Relaxed crystal structures

Cs2PuO2Cl4 (C2/m), relaxed in r2SCAN+rVV10:
{"group": "C2/m", "cell": {"a": 11.721, "b": 7.63, "c": 5.769, "beta": 99.93}, "sites": [["Cs", "4i", 0.3371, 0, 0.6832], ["Pu", "2a", 0, 0, 0], ["O", "4i", 0.115, 0, 0.2365], ["Cl", "8j", 0.1018, 0.2526, 0.7914]]}

K2OsO2Cl4 (I4/mmm), relaxed in r2SCAN+rVV10:
{"group": "I4/mmm", "cell": {"a": 6.95, "c": 8.382}, "sites": [["K", "4d", 0, 0.5, 0.25], ["Os", "2a", 0, 0, 0], ["O", "4e", 0, 0, 0.2069], ["Cl", "8h", 0.2439, 0.2439, 0]]}

La2ZnO2Cl4 (P-4m2), relaxed in r2SCAN+rVV10:
{"group": "P-4m2", "cell": {"a": 4.014, "c": 11.565}, "sites": [["La", "2g", 0, 0.5, 0.108], ["Zn", "1d", 0, 0, 0.5], ["O", "1a", 0, 0, 0], ["O", "1b", 0.5, 0.5, 0], ["Cl", "2g", 0, 0.5, 0.7716], ["Cl", "2g", 0, 0.5, 0.4019]]}

Y2ZnO2Cl4 (P-4m2), relaxed in r2SCAN+rVV10:
{"group": "P-4m2", "cell": {"a": 3.77, "c": 12.541}, "sites": [["Y", "2g", 0, 0.5, 0.0919], ["Zn", "1d", 0, 0, 0.5], ["O", "1a", 0, 0, 0], ["O", "1b", 0.5, 0.5, 0], ["Cl", "2g", 0, 0.5, 0.7925], ["Cl", "2g", 0, 0.5, 0.3975]]}

Bi2ZnO2Cl4 (P-4m2), relaxed in r2SCAN+rVV10:
{"group": "P-4m2", "cell": {"a": 3.847, "c": 12.448}, "sites": [["Bi", "2g", 0, 0.5, 0.1018], ["Zn", "1d", 0, 0, 0.5], ["O", "1a", 0, 0, 0], ["O", "1b", 0.5, 0.5, 0], ["Cl", "2g", 0, 0.5, 0.7882], ["Cl", "2g", 0, 0.5, 0.4]]}

ZnAc2O2Br4 (P-4m2), relaxed in r2SCAN:
{"group": "P-4m2", "cell": {"a": 4.181, "c": 13.695}, "sites": [["Ac", "2g", 0, 0.5, 0.095], ["Zn", "1d", 0, 0, 0.5], ["O", "1a", 0, 0, 0], ["O", "1b", 0.5, 0.5, 0], ["Br", "2g", 0, 0.5, 0.7861], ["Br", "2g", 0, 0.5, 0.4045]]}

La2HgO2Cl4 (P-4m2), relaxed in r2SCAN:
{"group": "P-4m2", "cell": {"a": 4.07, "c": 12.5}, "sites": [["La", "2g", 0, 0.5, 0.0984], ["Hg", "1d", 0, 0, 0.5], ["O", "1a", 0, 0, 0], ["O", "1b", 0.5, 0.5, 0], ["Cl", "2g", 0, 0.5, 0.7897], ["Cl", "2g", 0, 0.5, 0.3818]]}

La2ZnO2Cl4 (P-4m2), relaxed in r2SCAN:
{"group": "P-4m2", "cell": {"a": 4.013, "c": 12.008}, "sites": [["La", "2g", 0, 0.5, 0.1045], ["Zn", "1d", 0, 0, 0.5], ["O", "1a", 0, 0, 0], ["O", "1b", 0.5, 0.5, 0], ["Cl", "2g", 0, 0.5, 0.7778], ["Cl", "2g", 0, 0.5, 0.4038]]}

La2MnO2Cl4 (P-4m2), relaxed in r2SCAN+rVV10:
{"group": "P-4m2", "cell": {"a": 4.062, "c": 11.514}, "sites": [["La", "2g", 0, 0.5, 0.1066], ["Mn", "1d", 0, 0, 0.5], ["O", "1a", 0, 0, 0], ["O", "1b", 0.5, 0.5, 0], ["Cl", "2g", 0, 0.5, 0.7735], ["Cl", "2g", 0, 0.5, 0.3959]]}

La2FeO2Cl4 (P-4m2), relaxed in r2SCAN+rVV10:
{"group": "P-4m2", "cell": {"a": 4.048, "c": 11.363}, "sites": [["La", "2g", 0, 0.5, 0.1086], ["Fe", "1d", 0, 0, 0.5], ["O", "1a", 0, 0, 0], ["O", "1b", 0.5, 0.5, 0], ["Cl", "2g", 0, 0.5, 0.7695], ["Cl", "2g", 0, 0.5, 0.4028]]}
